Relaxed surfaces of ZnRhAl3Cu2Pd (R3m)

Miller indices refer to the conventional cell with roughly a = 4.2 Å, c = 20.4 Å. A slab's termination, or an adsorbate's site, needn't be the most stable one. Unless it was free, the lattice is the bulk crystal's, which may come from another functional.

A (01-18) slab (12 Al, 8 Cu, 4 Pd, 4 Rh and 4 Zn atoms), relaxed in RPBE with the first 16 atoms held:
32
Lattice="4.2782 0 0 0 12.1484 0 0 0 20.869" pbc="T T F"
Al 0 6.112 5.812
Zn 0 0.036 5.911
Al 0 3.164 5.888
Al 0 9.209 5.924
Cu 2.139 1.64 6.022
Pd 2.139 7.648 6.013
Cu 2.139 10.704 5.992
Rh 2.139 4.606 6.064
Al 2.139 0.111 8.108
Rh 0 1.65 8.137
Al 2.139 3.125 8.076
Pd 0 4.665 8.106
Al 2.139 6.204 8.135
Cu 0 7.709 8.117
Zn 2.139 9.237 8.129
Cu 0 10.75 8.121
Pd 2.139 1.645 10.244
Cu 2.139 4.704 10.247
Zn 0 6.241 10.24
Rh 2.139 10.775 10.246
Al 0 0.118 10.259
Al 0 3.185 10.318
Cu 2.139 7.788 10.274
Al 0 9.284 10.3
Rh 0 7.791 12.29
Cu 0 1.647 12.4
Cu 0 4.817 12.353
Pd 0 10.833 12.397
Al 2.139 0.147 12.459
Zn 2.139 3.303 12.496
Al 2.139 6.303 12.475
Al 2.139 9.234 12.546

A (01-18) slab with H added as an adsorbate (24 Al, 16 Cu, 1 H, 8 Pd, 8 Rh and 8 Zn atoms), relaxed in RPBE with the first 32 atoms held:
65
Lattice="8.5564 0 0 0 12.1484 0 0 0 20.869" pbc="T T F"
Al 0 6.112 5.812
Al 4.278 6.112 5.812
Zn 0 0.036 5.911
Zn 4.278 0.036 5.911
Al 0 3.164 5.888
Al 4.278 3.164 5.888
Al 0 9.209 5.924
Al 4.278 9.209 5.924
Cu 2.139 1.64 6.022
Cu 6.417 1.64 6.022
Pd 2.139 7.648 6.013
Pd 6.417 7.648 6.013
Cu 2.139 10.704 5.992
Cu 6.417 10.704 5.992
Rh 2.139 4.606 6.064
Rh 6.417 4.606 6.064
Al 2.139 0.111 8.108
Al 6.417 0.111 8.108
Rh 0 1.65 8.137
Rh 4.278 1.65 8.137
Al 2.139 3.125 8.076
Al 6.417 3.125 8.076
Pd 0 4.665 8.106
Pd 4.278 4.665 8.106
Al 2.139 6.204 8.135
Al 6.417 6.204 8.135
Cu 0 7.709 8.117
Cu 4.278 7.709 8.117
Zn 2.139 9.237 8.129
Zn 6.417 9.237 8.129
Cu 0 10.75 8.121
Cu 4.278 10.75 8.121
Pd 2.136 1.642 10.244
Pd 6.419 1.643 10.245
Cu 2.136 4.703 10.241
Cu 6.421 4.696 10.241
Zn 4.283 6.232 10.226
Al -0.001 0.115 10.265
Al 4.278 0.118 10.258
Al 0.001 3.186 10.321
Al 4.276 3.184 10.312
Zn 0 6.249 10.258
Cu 2.137 7.784 10.26
Cu 6.427 7.782 10.266
Al -0.001 9.286 10.274
Al 4.28 9.28 10.288
Rh 2.135 10.762 10.266
Rh 6.42 10.765 10.276
Rh 4.272 7.766 12.273
Rh 8.545 7.87 12.337
Cu 8.554 1.646 12.411
Cu 4.271 1.659 12.401
Cu 4.279 4.807 12.35
Cu 8.554 4.812 12.374
Pd 4.269 10.84 12.402
Pd 8.535 10.825 12.424
Al 2.132 0.155 12.463
Al 6.408 0.162 12.471
Zn 2.134 3.296 12.489
Zn 6.418 3.293 12.489
Al 2.132 6.3 12.464
Al 6.423 6.306 12.475
Al 2.201 9.223 12.506
Al 6.352 9.225 12.505
H 0.439 9.12 13.474

A (01-18) slab with H added as an adsorbate (24 Al, 16 Cu, 1 H, 8 Pd, 8 Rh and 8 Zn atoms), relaxed in RPBE with the first 32 atoms held:
65
Lattice="8.5564 0 0 0 12.1484 0 0 0 20.869" pbc="T T F"
Al 2.139 9.23 5.829
Al 6.417 9.23 5.829
Al 2.139 0.15 5.896
Al 6.417 0.15 5.896
Zn 2.139 3.291 5.851
Zn 6.417 3.291 5.851
Al 2.139 6.296 5.873
Al 6.417 6.296 5.873
Cu 0 1.65 5.986
Cu 4.278 1.65 5.986
Cu 0 4.788 5.991
Cu 4.278 4.788 5.991
Pd 0 10.832 5.984
Pd 4.278 10.832 5.984
Rh 0 7.797 6.073
Rh 4.278 7.797 6.073
Al 0 0.111 8.137
Al 4.278 0.111 8.137
Pd 2.139 1.652 8.107
Pd 6.417 1.652 8.107
Al 0 3.191 8.078
Al 4.278 3.191 8.078
Cu 2.139 4.696 8.096
Cu 6.417 4.696 8.096
Zn 0 6.223 8.085
Zn 4.278 6.223 8.085
Cu 2.139 7.737 8.092
Cu 6.417 7.737 8.092
Al 0 9.246 8.105
Al 4.278 9.246 8.105
Rh 2.139 10.785 8.076
Rh 6.417 10.785 8.076
Rh 4.28 1.65 10.215
Rh 8.555 1.65 10.215
Pd 0.04 4.683 10.219
Pd 4.239 4.683 10.219
Zn 2.139 9.221 10.247
Zn 6.417 9.212 10.24
Cu 4.284 10.73 10.185
Cu 8.55 10.73 10.185
Al 2.139 0.083 10.266
Al 6.417 0.098 10.286
Al 2.139 3.107 10.276
Al 6.417 3.147 10.264
Al 2.139 6.228 10.292
Al 6.417 6.181 10.288
Cu 4.282 7.682 10.265
Cu 8.552 7.682 10.265
Cu 2.139 1.593 12.312
Cu 6.417 1.665 12.338
Rh 6.417 4.597 12.284
Zn 4.289 0.009 12.417
Zn 8.545 0.009 12.417
Al 4.288 3.177 12.444
Al 8.546 3.177 12.444
Rh 2.139 4.583 12.377
Pd 6.417 7.643 12.391
Pd 2.139 7.666 12.401
Al 0 9.216 12.43
Al 4.278 9.216 12.43
Cu 2.139 10.709 12.387
Cu 6.417 10.68 12.375
Al 4.279 6.087 12.585
Al 8.555 6.087 12.585
H 2.139 4.49 13.981

A (01-18) slab with H added as an adsorbate (24 Al, 16 Cu, 1 H, 8 Pd, 8 Rh and 8 Zn atoms), relaxed in RPBE with the first 32 atoms held:
65
Lattice="8.5564 0 0 0 12.1484 0 0 0 20.869" pbc="T T F"
Al 0 6.112 5.812
Al 4.278 6.112 5.812
Zn 0 0.036 5.911
Zn 4.278 0.036 5.911
Al 0 3.164 5.888
Al 4.278 3.164 5.888
Al 0 9.209 5.924
Al 4.278 9.209 5.924
Cu 2.139 1.64 6.022
Cu 6.417 1.64 6.022
Pd 2.139 7.648 6.013
Pd 6.417 7.648 6.013
Cu 2.139 10.704 5.992
Cu 6.417 10.704 5.992
Rh 2.139 4.606 6.064
Rh 6.417 4.606 6.064
Al 2.139 0.111 8.108
Al 6.417 0.111 8.108
Rh 0 1.65 8.137
Rh 4.278 1.65 8.137
Al 2.139 3.125 8.076
Al 6.417 3.125 8.076
Pd 0 4.665 8.106
Pd 4.278 4.665 8.106
Al 2.139 6.204 8.135
Al 6.417 6.204 8.135
Cu 0 7.709 8.117
Cu 4.278 7.709 8.117
Zn 2.139 9.237 8.129
Zn 6.417 9.237 8.129
Cu 0 10.75 8.121
Cu 4.278 10.75 8.121
Pd 2.141 1.642 10.242
Pd 6.415 1.642 10.242
Zn 0 6.239 10.245
Zn 4.278 6.245 10.222
Al 0 0.125 10.252
Al 4.278 0.116 10.261
Al 0 3.185 10.317
Al 4.278 3.188 10.318
Cu 2.137 4.704 10.25
Cu 6.42 4.704 10.25
Cu 2.115 7.788 10.271
Cu 6.442 7.788 10.271
Al 0 9.307 10.288
Al 4.278 9.276 10.284
Rh 2.141 10.77 10.261
Rh 6.415 10.77 10.261
Rh 4.278 7.783 12.267
Cu 0 1.66 12.405
Cu 4.278 1.65 12.398
Cu 0 4.791 12.367
Cu 4.278 4.829 12.351
Rh 0 7.818 12.35
Pd 4.278 10.822 12.404
Pd 0 10.866 12.389
Al 2.145 0.157 12.465
Al 6.412 0.157 12.465
Zn 2.146 3.293 12.49
Zn 6.411 3.293 12.49
Al 2.135 6.313 12.485
Al 6.422 6.313 12.485
Al 2.159 9.222 12.531
Al 6.398 9.222 12.531
H 0 8.178 13.919

A (11-20) slab (12 Al, 8 Cu, 4 Pd, 4 Rh and 4 Zn atoms), relaxed in RPBE:
32
Lattice="7.41 0 0 2.47 7.0688 0 0 0 20.7573" pbc="T T F"
Zn 7.406 0.021 7.07
Al 7.441 5.244 7.083
Cu 4.886 0.816 7.237
Al 2.414 1.776 7.158
Al 4.981 3.499 7.17
Pd 2.513 4.396 7.186
Cu 5.014 6.22 7.17
Rh 7.388 2.657 7.274
Al 3.706 5.329 9.213
Zn 3.672 0.012 9.34
Al 6.182 1.774 9.273
Al 1.237 3.491 9.256
Cu 8.591 6.164 9.319
Cu 1.241 0.906 9.351
Rh 3.727 2.652 9.351
Pd 6.172 4.44 9.41
Pd 2.467 4.44 11.347
Zn 7.377 0.012 11.417
Cu 4.946 0.906 11.406
Rh 7.432 2.652 11.406
Cu 4.886 6.164 11.438
Al 2.477 1.774 11.484
Al 4.942 3.491 11.501
Al 7.411 5.329 11.544
Cu 1.181 0.816 13.52
Rh 3.683 2.657 13.483
Al 6.119 1.776 13.599
Al 1.276 3.499 13.588
Pd 6.218 4.396 13.571
Cu 8.719 6.22 13.588
Zn 3.701 0.021 13.688
Al 3.736 5.244 13.675

A (11-20) slab with H added as an adsorbate (12 Al, 8 Cu, 1 H, 4 Pd, 4 Rh and 4 Zn atoms), relaxed in RPBE with the first 16 atoms held:
33
Lattice="7.41 0 0 2.47 7.0688 0 0 0 20.7573" pbc="T T F"
Zn 7.406 0.021 5.82
Al 7.441 5.244 5.833
Al 2.414 1.776 5.908
Al 4.981 3.499 5.92
Pd 2.513 4.396 5.936
Cu 5.014 6.22 5.92
Cu 4.886 0.816 5.987
Rh 7.388 2.657 6.024
Al 6.182 1.774 8.023
Al 1.237 3.491 8.006
Al 3.706 5.329 7.963
Zn 3.672 0.012 8.09
Cu 1.241 0.906 8.101
Rh 3.727 2.652 8.101
Cu 8.591 6.164 8.069
Pd 6.172 4.44 8.16
Pd 2.468 4.44 10.107
Zn 7.403 0.02 10.174
Cu 4.95 0.893 10.157
Al 2.471 1.781 10.192
Rh 7.43 2.662 10.197
Cu 4.902 6.157 10.227
Al 4.921 3.471 10.254
Al 7.414 5.327 10.305
Cu 1.178 0.868 12.314
Rh 3.545 2.588 12.294
Pd 6.144 4.394 12.32
Al 6.08 1.803 12.366
Al 8.637 3.615 12.353
Cu 8.789 6.291 12.376
Zn 6.269 7.031 12.426
Al 3.698 5.214 12.459
H 2.638 1.426 13.252

A (11-20) slab with H added as an adsorbate (12 Al, 8 Cu, 1 H, 4 Pd, 4 Rh and 4 Zn atoms), relaxed in RPBE with the first 16 atoms held:
33
Lattice="7.41 0 0 2.47 7.0688 0 0 0 20.7573" pbc="T T F"
Zn 7.406 0.021 5.82
Al 7.441 5.244 5.833
Al 2.414 1.776 5.908
Al 4.981 3.499 5.92
Pd 2.513 4.396 5.936
Cu 5.014 6.22 5.92
Cu 4.886 0.816 5.987
Rh 7.388 2.657 6.024
Al 6.182 1.774 8.023
Al 1.237 3.491 8.006
Al 3.706 5.329 7.963
Zn 3.672 0.012 8.09
Cu 1.241 0.906 8.101
Rh 3.727 2.652 8.101
Cu 8.591 6.164 8.069
Pd 6.172 4.44 8.16
Pd 2.466 4.451 10.107
Zn 7.357 0.022 10.178
Cu 4.925 0.909 10.164
Rh 7.431 2.653 10.188
Al 4.942 3.498 10.234
Cu 4.881 6.177 10.191
Al 2.481 1.798 10.253
Al 7.398 5.323 10.302
Cu 1.182 0.861 12.307
Al 6.135 1.744 12.329
Rh 3.762 2.74 12.299
Al 1.282 3.517 12.372
Pd 6.21 4.399 12.364
Al 3.669 5.339 12.378
Cu 8.64 6.196 12.39
Zn 3.679 0.07 12.453
H 4.582 3.924 13.374
